Relaxed surfaces of CdHgSiGeP4 (I-4)

Miller indices refer to the conventional cell with roughly a = 5.7 Å, c = 10.7 Å. A slab's termination, or an adsorbate's site, needn't be the most stable one. Unless it was free, the lattice is the bulk crystal's, which may come from another functional.

A (110) slab (3 Cd, 3 Ge, 3 Hg, 12 P and 3 Si atoms), relaxed in r2SCAN+rVV10 with the first 8 atoms held:
24
Lattice="6.6726 0 0 -1.8141 6.4212 0 0 0 24.7535" pbc="T T F"
P 0.287 2.53 11.216
Cd 0 0 11.347
Si 2.429 3.211 11.347
P 2.502 5.458 11.478
P 3.385 2.323 13.182
Ge 3.336 0 13.36
Hg -0.907 3.211 13.36
P -0.7 5.742 13.537
P 2.619 5.802 6.834
P -0.156 2.288 7.332
Cd 2.154 3.441 7.627
Si 6.213 0.116 7.788
P -0.793 5.568 9.127
Hg 1.669 6.39 9.2
Ge 5.756 3.233 9.316
P 3.548 2.513 9.535
P 2.713 5.743 15.233
Si 4.855 6.415 15.392
P 0.136 2.254 15.515
Cd 2.526 3.214 15.478
Ge 5.345 3.302 16.927
Hg 3.026 0.318 17.055
P -1.055 5.579 17.332
P 3.471 2.619 17.884

A (100) slab (4 Cd, 4 Ge, 4 Hg, 16 P and 4 Si atoms), relaxed in r2SCAN+rVV10:
32
Lattice="5.6937 0 0 0 10.6422 0 0 0 25.7014" pbc="T T F"
P 4.697 10.202 7.183
P 0.769 1.006 7.381
Si 2.855 0.136 8.648
Ge 5.262 2.709 8.635
Hg 5.274 8.37 8.725
Cd 3.331 4.554 8.845
P 1.753 9.206 9.85
P 1.123 3.932 9.955
P 4.065 1.339 10.078
P 4.342 6.557 10.15
Cd 0.084 10.562 11.304
Si 0.069 5.298 11.398
Ge 2.886 7.919 11.409
Hg 2.698 2.763 11.607
P 1.469 6.551 12.616
P 4.499 4.056 12.847
P 4.041 9.377 12.854
P 1.378 1.229 13.085
Hg 0.149 8.084 14.094
Ge 5.655 2.598 14.292
Si 2.777 10.619 14.303
Cd 2.763 5.241 14.397
P 4.198 1.236 15.551
P 4.475 6.661 15.624
P 1.724 9.253 15.746
P 1.094 3.885 15.852
Cd 5.209 9.875 16.856
Hg 3.266 3.049 16.977
Si 5.685 5.457 17.054
Ge 3.279 8.03 17.067
P 2.078 6.327 18.32
P 3.844 4.881 18.519

A (101) slab (6 Cd, 6 Ge, 6 Hg, 24 P and 6 Si atoms), relaxed in r2SCAN+rVV10 with the first 20 atoms held:
48
Lattice="6.6726 0 0 -1.8141 10.2989 0 0 0 28.7692" pbc="T T F"
Cd 4.243 1.146 11.539
Cd 0 6.295 11.539
P 3.287 3.412 12.21
P -0.956 8.561 12.21
Hg 0.907 2.72 12.794
Hg 3.336 7.869 12.794
P -0.287 4.82 13.598
P 2.143 9.97 13.598
Si 4.243 4.294 14.049
Si 0 9.443 14.049
P 0.7 1.003 14.662
P 3.129 6.152 14.662
Ge 5.15 0.718 15.304
Ge 0.907 5.868 15.304
P 4.171 2.79 15.724
P -0.072 7.94 15.724
Cd 1.814 2.292 16.559
Cd 4.243 7.441 16.559
P 0.858 4.558 17.231
P 3.287 9.707 17.231
P 5.705 2.703 7.017
P 1.708 6.363 7.494
Hg 4.146 1.235 8.071
Hg -0.619 7.039 8.105
P 2.001 4.263 8.357
P 4.441 8.893 8.398
Si -0.058 3.284 8.949
Si 2.454 7.947 9.053
P 1.304 9.906 9.579
P 5.452 5.049 9.686
Ge -0.998 9.86 10.195
Ge 3.266 4.745 10.301
P -0.009 1.72 10.638
P 2.374 6.755 10.896
Hg 5.096 3.98 17.785
Hg 0.85 9.125 17.785
P 1.526 0.912 18.65
P 3.953 6.063 18.653
Si 6.089 0.289 19.073
Si 1.844 5.436 19.076
P 4.778 2.09 19.579
P 0.534 7.238 19.583
Ge 2.64 1.768 20.594
Ge 5.066 6.923 20.594
Cd -0.294 3.431 20.824
Cd 2.131 8.589 20.824
P 2.033 4.124 20.92
P 4.46 9.277 20.918

A (101) slab (6 Cd, 6 Ge, 6 Hg, 24 P and 6 Si atoms), relaxed in r2SCAN+rVV10 with the first 20 atoms held:
48
Lattice="6.6726 0 0 -1.8141 10.2989 0 0 0 28.7692" pbc="T T F"
Cd 4.243 1.146 11.539
Cd 0 6.295 11.539
P 3.287 3.412 12.21
P -0.956 8.561 12.21
Hg 0.907 2.72 12.794
Hg 3.336 7.869 12.794
P -0.287 4.82 13.598
P 2.143 9.97 13.598
Si 4.243 4.294 14.049
Si 0 9.443 14.049
P 0.7 1.003 14.662
P 3.129 6.152 14.662
Ge 5.15 0.718 15.304
Ge 0.907 5.868 15.304
P 4.171 2.79 15.724
P -0.072 7.94 15.724
Cd 1.814 2.292 16.559
Cd 4.243 7.441 16.559
P 0.858 4.558 17.231
P 3.287 9.707 17.231
P 5.741 2.675 7.006
P 1.712 6.366 7.502
Hg 4.159 1.234 8.063
Hg -0.618 7.035 8.11
P 2.004 4.264 8.358
P 4.444 8.891 8.405
Si -0.054 3.282 8.941
Si 2.458 7.951 9.06
P 1.307 9.913 9.579
P 5.457 5.046 9.686
Ge -0.996 9.864 10.194
Ge 3.272 4.745 10.298
P -0.01 1.724 10.639
P 2.373 6.752 10.9
Hg 5.122 3.958 17.769
Hg 0.871 9.03 17.803
P 1.552 0.86 18.598
P 3.911 6.019 18.632
Si 6.114 0.286 19.036
Si 1.816 5.385 19.142
P 4.806 2.08 19.527
P 0.592 7.246 19.75
Ge 5.007 7.055 20.426
Ge 2.71 1.597 20.548
Cd -0.238 3.273 20.855
Cd 1.843 9.14 20.893
P 4.362 9.3 20.891
P 2.076 3.98 20.96

A (102) slab (6 Cd, 6 Ge, 6 Hg, 24 P and 6 Si atoms), relaxed in r2SCAN+rVV10 with the first 16 atoms held:
48
Lattice="5.6937 0 0 0 15.5862 0 0 0 24.3969" pbc="T T F"
P 4.237 13.512 11.078
P 4.488 1.731 11.251
Si 0 3.633 11.25
Hg 0 7.53 11.25
P 4.052 9.476 11.296
Cd 0 11.426 11.25
Ge 0 15.323 11.25
P 4.303 5.4 11.375
P 1.39 3.639 13.021
Cd 2.847 1.553 13.194
Ge 2.847 5.45 13.194
P 1.641 7.444 13.195
Si 2.847 9.346 13.194
Hg 2.847 13.243 13.194
P 1.205 15.189 13.24
P 1.456 11.113 13.319
P 4.119 2.187 6.886
P 4.442 5.885 7.143
P 3.774 13.586 7.179
P 4.19 9.451 7.399
Cd 5.222 0.017 7.666
Ge 5.26 3.843 7.795
Hg 5.358 11.781 7.783
Si 5.357 7.702 7.995
Hg 2.948 1.716 9.179
Cd 2.87 5.636 9.24
P 1.484 7.753 9.171
Si 2.901 13.51 9.208
Ge 2.854 9.656 9.291
P 1.638 11.614 9.301
P 1.226 3.7 9.376
P 1.439 15.26 9.367
P 4.226 9.36 15.001
Si 0 15.02 15.148
P 4.367 1.282 15.235
Hg 0.014 3.408 15.169
P 4.068 5.342 15.168
Ge 0.053 11.162 15.233
P 4.479 13.148 15.167
Cd 0.059 7.325 15.261
Ge 2.514 1.405 16.506
Si 2.405 5.245 16.629
Cd 2.487 12.957 16.703
Hg 2.347 9.067 16.753
P 1.224 15.195 17.02
P 1.558 3.315 17.31
P 0.959 11.075 17.332
P 1.337 6.86 17.51

A (103) slab (8 Cd, 8 Ge, 8 Hg, 32 P and 8 Si atoms), relaxed in r2SCAN+rVV10 with the first 22 atoms held:
64
Lattice="10.4575 0 0 3.1 10.9573 0 0 0 26.4233" pbc="T T F"
P 5.888 2.738 11.418
P 7.438 8.216 11.418
Hg 7.544 0.824 11.706
Hg 9.094 6.303 11.706
P 9.82 1.886 12.127
P 11.37 7.365 12.127
Cd 2.315 5.262 12.459
Cd 3.865 10.741 12.459
P 3.163 0.619 12.693
P 4.713 6.097 12.693
Ge 5.994 4.221 13.212
Ge 7.544 9.7 13.212
P 8.205 4.849 13.598
P 9.755 10.327 13.598
Si 9.673 3.181 13.964
Si 11.223 8.659 13.964
P 1.239 4.053 14.429
P 2.789 9.532 14.429
Hg 2.894 2.14 14.717
Hg 4.444 7.619 14.717
P 5.17 3.202 15.138
P 6.72 8.681 15.138
P 6.997 2.265 7.363
Ge 4.698 2.415 7.618
P 7.742 7.347 7.88
P 10.418 1.609 8.235
P 11.653 7.172 8.164
Si 8.321 0.94 8.49
Si 9.575 6.382 8.639
P 5.932 6.384 8.8
Hg 2.385 5.176 8.892
P 4.001 0.629 9.045
Hg 4.661 10.823 9.075
Cd 8.329 9.4 9.34
Cd 6.686 4.028 9.35
P 10.763 10.189 9.66
P 9.171 4.6 9.794
Ge 10.634 2.851 10.206
Ge 12.173 8.388 10.187
P 3.957 8.945 10.534
P 2.396 3.473 10.614
Si 5.503 7.262 10.883
Si 3.912 1.786 10.957
Cd 6.451 1.02 15.553
P 8.928 1.807 15.616
Cd 8.066 6.521 15.569
P 10.471 7.408 15.683
Ge 11.763 5.536 16.285
Ge 13.407 10.933 16.321
P 3.484 6.213 16.585
P 2.073 0.612 16.663
Si 5.07 4.685 16.993
Si 6.57 9.77 17.065
Hg 9.368 3.45 17.37
Hg 10.617 9.265 17.444
P 6.854 5.967 17.695
P 8.559 10.733 17.653
Cd 2.152 2.762 18.061
Cd 3.765 8.237 18.158
Ge 6.229 1.868 18.395
P 11.06 4.809 18.376
P 12.696 10.217 18.378
P 6.255 7.982 18.519
P 4.499 3.361 18.696

A (114) slab (5 Cd, 5 Ge, 5 Hg, 20 P and 5 Si atoms), relaxed in r2SCAN+rVV10 with the first 16 atoms held:
40
Lattice="8.0521 0 0 4.026 9.6514 0 0 0 24.4848" pbc="T T F"
P 8.183 8.411 10.44
Si 4.026 5.867 10.565
Cd 8.052 5.867 10.565
P 3.895 8.114 10.636
P 1.836 1.902 11.629
Hg 6.039 9.014 11.675
Ge 10.065 9.014 11.675
P 6.217 1.684 11.774
P 4.157 5.052 12.66
Cd 4.026 2.508 12.784
Si 8.052 2.508 12.784
P 7.921 4.755 12.855
P 9.888 8.195 13.849
Ge 6.039 5.655 13.894
Hg 10.065 5.655 13.894
P 6.217 7.976 13.993
P 7.142 8.373 6.695
P 9.403 8.575 6.729
P 8.342 2.168 7.861
Hg 10.053 6.575 7.9
Ge 5.601 7.105 7.862
P 3.985 1.958 8.243
Cd 4.174 9.376 8.364
Si 8.149 9.426 8.438
Hg 6.296 2.395 9.281
P 5.842 5.366 9.304
Ge 2.018 2.531 9.361
P 2.196 4.904 9.638
P 8.193 1.737 14.911
Cd 4.032 8.845 15.032
Si 8.116 8.777 15.049
P 3.699 1.354 15.072
Hg 5.893 2.294 15.605
P 5.584 4.914 16.103
P 1.881 4.4 16.25
Ge 1.896 2.018 16.548
Si 3.51 5.797 16.499
Cd 7.871 5.846 16.807
P 11.063 7.825 17.192
P 8.834 8.117 17.151

A (121) slab (5 Cd, 5 Ge, 5 Hg, 20 P and 5 Si atoms), relaxed in r2SCAN+rVV10 with the first 15 atoms held:
40
Lattice="6.6726 0 0 0.6151 10.4394 0 0 0 26.2846" pbc="T T F"
Cd 2.429 4.515 11.046
P 3.744 8.811 11.24
Ge 1.522 8.253 11.665
P 2.143 2.231 12.143
Si 6.673 1.553 12.284
P 1.473 6.179 12.725
Hg 5.765 5.291 12.904
P 7.215 9.868 13.03
Cd 4.858 9.03 13.523
P 5.558 2.887 13.716
Ge 3.336 2.329 14.142
P 4.572 6.746 14.619
Si 2.429 6.068 14.761
P 3.287 0.254 15.201
Hg 1.522 9.806 15.38
P 4.386 4.347 7.396
P 4.195 6.622 7.574
P 2.684 0.973 7.733
Si 2.584 3.103 8.026
Hg 1.907 6.985 8.368
Cd 0.512 0.304 8.817
P 1.131 4.511 8.774
Ge 5.686 3.812 9.312
P 6.951 8.325 9.602
Si 4.833 7.337 9.742
P 5.641 1.679 10.244
Hg 3.237 0.752 10.354
P 4.782 5.361 10.722
P 2.363 3.951 15.528
Cd 6.614 3.255 16.098
P 1.193 7.378 16.098
Ge 5.663 6.793 16.711
P 6.445 0.806 17.076
Si 4.264 0.221 17.257
Hg 3.832 3.651 17.773
Cd 2.806 7.884 17.845
P 5.91 4.913 17.976
P 5.101 8.581 18.2
P 3.153 1.448 18.781
Ge 0.823 1.74 18.94

A (101) slab (6 Cd, 6 Ge, 6 Hg, 24 P and 6 Si atoms), relaxed in r2SCAN+rVV10 with the first 24 atoms held:
48
Lattice="6.6726 0 0 -1.8141 10.2989 0 0 0 30.0243" pbc="T T F"
Cd 4.243 1.146 11.539
Cd 0 6.295 11.539
P 3.287 3.412 12.21
P -0.956 8.561 12.21
Hg 0.907 2.72 12.794
Hg 3.336 7.869 12.794
P -0.287 4.82 13.598
P 2.143 9.97 13.598
Si 4.243 4.294 14.049
Si 0 9.443 14.049
P 0.7 1.003 14.662
P 3.129 6.152 14.662
Ge 5.15 0.718 15.304
Ge 0.907 5.868 15.304
P 4.171 2.79 15.724
P -0.072 7.94 15.724
Cd 1.814 2.292 16.559
Cd 4.243 7.441 16.559
P 0.858 4.558 17.231
P 3.287 9.707 17.231
Hg 5.15 3.866 17.814
Hg 0.907 9.015 17.814
P 1.528 0.817 18.619
P 3.957 5.966 18.619
P 1.803 6.444 7.546
Hg -0.479 7.251 8.016
P 2.04 4.332 8.408
P 4.518 8.977 8.442
Si 2.504 8.092 9.122
P 1.417 10.1 9.408
Si 0.241 3.544 9.538
P 5.448 5.128 9.553
Ge -0.757 9.813 10.185
Ge 3.326 4.788 10.363
P -0.003 1.647 10.61
P 2.373 6.783 10.894
Si 6.099 0.272 19.094
Si 1.832 5.385 19.076
P 4.879 2.098 19.673
P 0.658 7.237 19.724
Ge 5.072 7.052 20.404
Ge 2.743 1.458 20.511
P 1.699 3.694 20.686
P 4.373 9.254 20.925
Cd 1.864 9.077 20.977
Cd 5.908 3.799 21.236
Hg 3.169 4.973 22.086
P 5.294 5.967 22.482
